Relaxed point defects in Sr3Ga4O9 (P-1)

Each is one defect in a periodic cell, named by the atoms that it adds and removes. Nearby atoms may have rearranged, and its site needn't be the most stable one. Unless it was free, the lattice is the bulk crystal's, which may come from another functional.

One interstitial Cl atom (ClGa24O54Sr18, charge -1), loosely relaxed in r2SCAN:
97
Lattice="-8.9203 -7.7373 -0.0061 0.7408 -7.696 9.2726 -1.6747 7.7826 9.2763" pbc="T T T"
Sr -7.733 -7.395 1.806
Ga -2.402 -1.277 1.835
O -5.614 -5.958 2.046
O -1.484 -2.859 2.145
Ga -2.644 -4.259 2.448
O -8.853 -5.753 3.286
O -4.116 -3.684 3.423
O -8.075 -9.192 3.522
O -2.878 -0.78 3.565
Ga -4.287 -1.922 4.089
Sr -4.923 -6.071 4.334
Sr -2.835 1.678 4.267
Sr -1.027 -1.667 5.012
Ga -8.46 -5.809 5.093
Ga -1.669 -5.804 5.177
O -3.06 -6.97 5.715
O -6.853 -6.35 5.737
O -0.932 0.787 5.688
O -8.583 -4.055 5.791
O -1.844 -4.036 5.844
O -4.637 1.394 5.802
O -6.066 -9.701 5.915
O -3.946 -1.982 5.894
Ga -3.328 -3.451 6.805
Ga -1.126 4.269 6.795
O -4.499 -4.852 7.032
O -2.319 2.903 7.056
Ga -3.581 -6.416 7.419
O -6.843 -1.952 7.377
O -0.189 -1.865 7.398
Ga -1.401 1.337 7.409
Sr -7.074 -8.144 7.506
Sr -4.888 -0.414 7.53
Sr -6.848 -4.424 7.613
Sr -0.083 -4.377 7.617
Sr -4.656 3.337 7.63
O -8.663 -6.2 8.201
O -1.945 -6.179 8.226
O -9.191 0.014 8.248
O -6.516 1.553 8.238
O -4.644 -7.623 8.313
O -2.462 0.159 8.328
O -4.948 -10.598 8.418
Ga -3.685 -9.243 8.508
O -9.476 -2.926 8.464
O -2.934 -2.728 8.461
Ga -8.213 -1.548 8.492
Ga -1.552 -1.479 8.535
Cl -6.939 -12.753 9.481
Ga -8.297 -6.216 10.019
Ga -6.071 1.503 10.039
Ga -1.668 -6.142 10.059
O -6.92 -4.957 10.079
O -4.699 2.776 10.072
O -7.39 -7.862 10.195
O -0.62 -7.71 10.25
O -0.763 -4.534 10.168
O -5.151 -0.147 10.185
O -3.319 -9.241 10.325
O -7.863 -1.547 10.32
O -1.182 -1.451 10.349
Sr -5.188 -11.069 10.943
Sr -9.733 -3.313 10.921
Sr -2.952 -3.303 10.93
Sr -5.003 -7.326 11.017
Sr -2.768 0.473 11.02
Ga -6.21 -1.318 11.126
Ga -8.454 -9.009 11.161
O -3.054 -5.877 11.205
O -9.643 -5.808 11.155
O -5.312 -2.894 11.506
O -7.552 -10.556 11.611
Ga -8.768 -11.931 11.736
Ga -6.495 -4.271 11.751
O -3.643 2.081 12.646
O -5.95 -5.77 12.664
O -7.979 -3.655 12.693
O -5.176 -9.119 12.758
O -1.277 -3.633 12.841
O -3.004 -1.32 12.784
O -6.702 -0.77 12.841
O -8.925 -8.438 12.875
Ga -8.109 -1.902 13.39
Ga -1.401 -1.852 13.441
Sr -8.772 -6.005 13.602
Sr -7.021 -9.374 14.276
Sr -4.828 -1.64 14.286
Ga -5.531 -5.807 14.463
O -6.881 -6.983 15.034
O -5.606 -4.004 15.066
O -1.742 1.449 15.094
O -1.036 -1.92 15.248
O -8.307 -4.827 15.931
Ga -7.116 -3.441 16.016
Ga -7.465 -6.327 16.723
O -3.968 -1.822 16.68
Sr -1.974 -0.315 16.833

One interstitial Cl atom (ClGa24O54Sr18, charge +1), loosely relaxed in r2SCAN:
97
Lattice="-8.9203 -7.7373 -0.0061 0.7408 -7.696 9.2726 -1.6747 7.7826 9.2763" pbc="T T T"
Sr -7.815 -7.325 1.73
O -5.789 -5.833 1.84
Ga -2.423 -1.32 1.868
O -1.507 -2.893 2.205
Ga -2.694 -4.259 2.469
O -8.425 -5.579 3.294
O -4.173 -3.714 3.425
O -8.096 -9.11 3.504
O -2.91 -0.795 3.592
Ga -4.324 -1.94 4.096
Sr -5.058 -6.034 4.258
Sr -2.93 1.644 4.25
Sr -1.014 -1.628 5.015
Ga -8.387 -5.732 5.122
Ga -1.737 -5.739 5.224
O -0.916 0.878 5.558
O -3.185 -6.844 5.736
O -6.824 -6.29 5.845
O -8.598 -3.987 5.815
O -1.88 -3.964 5.814
O -4.714 1.468 5.798
O -6.074 -9.676 5.924
O -4.063 -1.993 5.915
Ga -3.361 -3.429 6.806
Ga -1.104 4.251 6.91
O -2.329 2.905 7.137
O -4.535 -4.782 7.157
Ga -1.373 1.332 7.289
O -6.934 -1.82 7.385
O -0.148 -1.817 7.407
Ga -3.635 -6.358 7.474
Sr -4.955 -0.356 7.468
Sr -7.054 -8.097 7.555
Sr -6.851 -4.334 7.644
Sr -4.691 3.396 7.597
Sr -0.145 -4.344 7.663
O -2.486 0.113 8.096
O -8.705 -6.164 8.19
O -1.96 -6.169 8.23
O -6.536 1.624 8.179
O -4.66 -7.585 8.379
O -9.24 0.136 8.355
O -5.053 -10.506 8.499
O -9.492 -2.874 8.544
O -2.792 -2.834 8.459
Ga -1.544 -1.469 8.505
Ga -3.723 -9.206 8.583
Ga -8.27 -1.468 8.55
Ga -1.588 -6.212 10.036
Ga -8.286 -6.117 9.999
Ga -6.134 1.555 9.978
O -6.931 -4.859 10.08
O -0.296 -4.877 10.096
O -5.199 -0.074 10.116
O -4.694 2.777 10.062
O -7.438 -7.77 10.236
O -0.622 -7.814 10.242
O -1.321 -1.316 10.346
O -3.348 -9.259 10.383
O -7.891 -1.461 10.358
Sr -2.787 0.98 10.406
Sr -5.258 -11.026 10.934
Sr -3.005 -3.347 10.86
Sr -5.005 -7.286 11.024
Sr -9.737 -3.211 10.974
Ga -8.553 -8.945 11.101
O -2.965 -5.837 11.15
O -9.649 -5.71 11.12
Ga -6.221 -1.231 11.122
O -7.605 -10.505 11.34
O -5.315 -2.802 11.485
Ga -8.623 -11.973 11.703
Ga -6.503 -4.183 11.756
O -5.845 -5.657 12.633
O -3.602 2.072 12.635
O -5.204 -9.121 12.748
O -1.191 -3.774 12.74
O -7.983 -3.618 12.743
O -6.763 -0.687 12.83
Cl -3.29 -0.23 12.812
O -8.969 -8.537 12.884
O -3.012 -1.895 13.068
Ga -8.151 -1.846 13.391
Sr -8.94 -6.027 13.527
Ga -1.186 -2.11 13.53
Sr -6.991 -9.294 14.312
Ga -5.6 -5.719 14.45
Sr -5.134 -1.603 14.488
O -7.021 -6.85 14.971
O -1.793 1.536 15.141
O -5.75 -3.972 15.151
O -1.002 -1.949 15.32
Ga -7.228 -3.407 16.135
O -8.406 -4.765 16.419
Ga -7.476 -6.336 16.711
O -4.042 -1.784 16.709
Sr -2.017 -0.296 16.828

One interstitial Cl atom (ClGa24O54Sr18, atomic moments summing to 0.9 μB), loosely relaxed in r2SCAN:
97
Lattice="-8.9203 -7.7373 -0.0061 0.7408 -7.696 9.2726 -1.6747 7.7826 9.2763" pbc="T T T"
Sr -7.874 -7.349 1.754
O -5.863 -5.863 1.89
Ga -2.415 -1.296 1.892
Ga -2.74 -4.229 2.514
O -1.546 -2.837 2.51
O -8.814 -5.735 3.306
O -8.102 -9.129 3.497
O -4.237 -3.671 3.474
O -2.976 -0.705 3.579
Ga -4.35 -1.882 4.104
Sr -4.979 -6.049 4.275
Sr -2.83 1.7 4.293
Sr -1.079 -1.676 4.974
Ga -8.432 -5.833 5.104
Ga -1.726 -5.769 5.154
O -3.093 -6.954 5.724
O -8.555 -4.05 5.732
O -0.899 0.746 5.663
O -6.827 -6.35 5.763
O -4.693 1.401 5.796
O -6.163 -9.745 5.937
O -1.881 -4.021 5.856
O -3.976 -1.951 5.907
Ga -1.129 4.244 6.705
Ga -3.365 -3.43 6.806
O -2.311 2.851 6.852
O -4.529 -4.828 7.042
Ga -3.608 -6.387 7.426
O -6.884 -1.867 7.375
O -0.22 -1.851 7.399
Ga -1.399 1.319 7.364
Sr -7.099 -8.134 7.522
Sr -4.88 -0.398 7.548
Sr -6.868 -4.41 7.606
Sr -0.115 -4.335 7.633
Sr -4.672 3.296 7.6
O -8.686 -6.185 8.189
O -1.964 -6.128 8.231
O -6.531 1.532 8.234
O -9.251 0.063 8.32
O -2.483 0.193 8.332
O -4.67 -7.572 8.352
O -9.252 -3.078 8.375
O -5.071 -10.518 8.491
O -2.95 -2.722 8.471
Ga -8.227 -1.498 8.525
Ga -1.58 -1.456 8.529
Ga -3.76 -9.207 8.555
Cl -2.75 5.06 8.875
Ga -8.323 -6.177 10.006
Ga -6.158 1.558 10.049
Ga -1.623 -6.131 10.057
O -6.963 -4.901 10.082
O -0.361 -4.759 10.086
O -4.865 2.896 10.112
O -7.399 -7.812 10.194
O -5.219 -0.073 10.235
O -3.324 -9.246 10.346
O -0.66 -7.717 10.302
O -7.929 -1.519 10.343
O -1.204 -1.47 10.342
Sr -5.208 -11.031 10.938
Sr -3.011 -3.261 10.935
Sr -4.974 -7.269 11.028
Sr -9.789 -3.291 11.016
Sr -2.794 0.478 11.04
Ga -8.456 -8.998 11.111
O -9.683 -5.79 11.145
Ga -6.276 -1.27 11.143
O -2.998 -5.752 11.177
O -7.54 -10.561 11.484
O -5.356 -2.831 11.534
Ga -6.535 -4.222 11.749
Ga -8.73 -11.93 11.751
O -3.797 2.041 12.638
O -5.229 -9.073 12.745
O -5.941 -5.71 12.65
O -8.009 -3.634 12.731
O -8.923 -8.437 12.828
O -1.27 -3.611 12.76
O -3.02 -1.318 12.808
O -6.772 -0.718 12.853
Ga -8.167 -1.868 13.409
Ga -1.394 -1.839 13.41
Sr -8.808 -6.007 13.52
Sr -4.909 -1.627 14.245
Sr -7.047 -9.35 14.26
Ga -5.57 -5.779 14.449
O -6.981 -6.91 15
O -1.75 1.553 15.011
O -5.713 -4.009 15.127
O -0.964 -1.886 15.213
Ga -7.184 -3.429 16.109
O -8.362 -4.807 16.421
O -4.123 -1.768 16.616
Ga -7.449 -6.386 16.723
Sr -2.062 -0.203 16.701
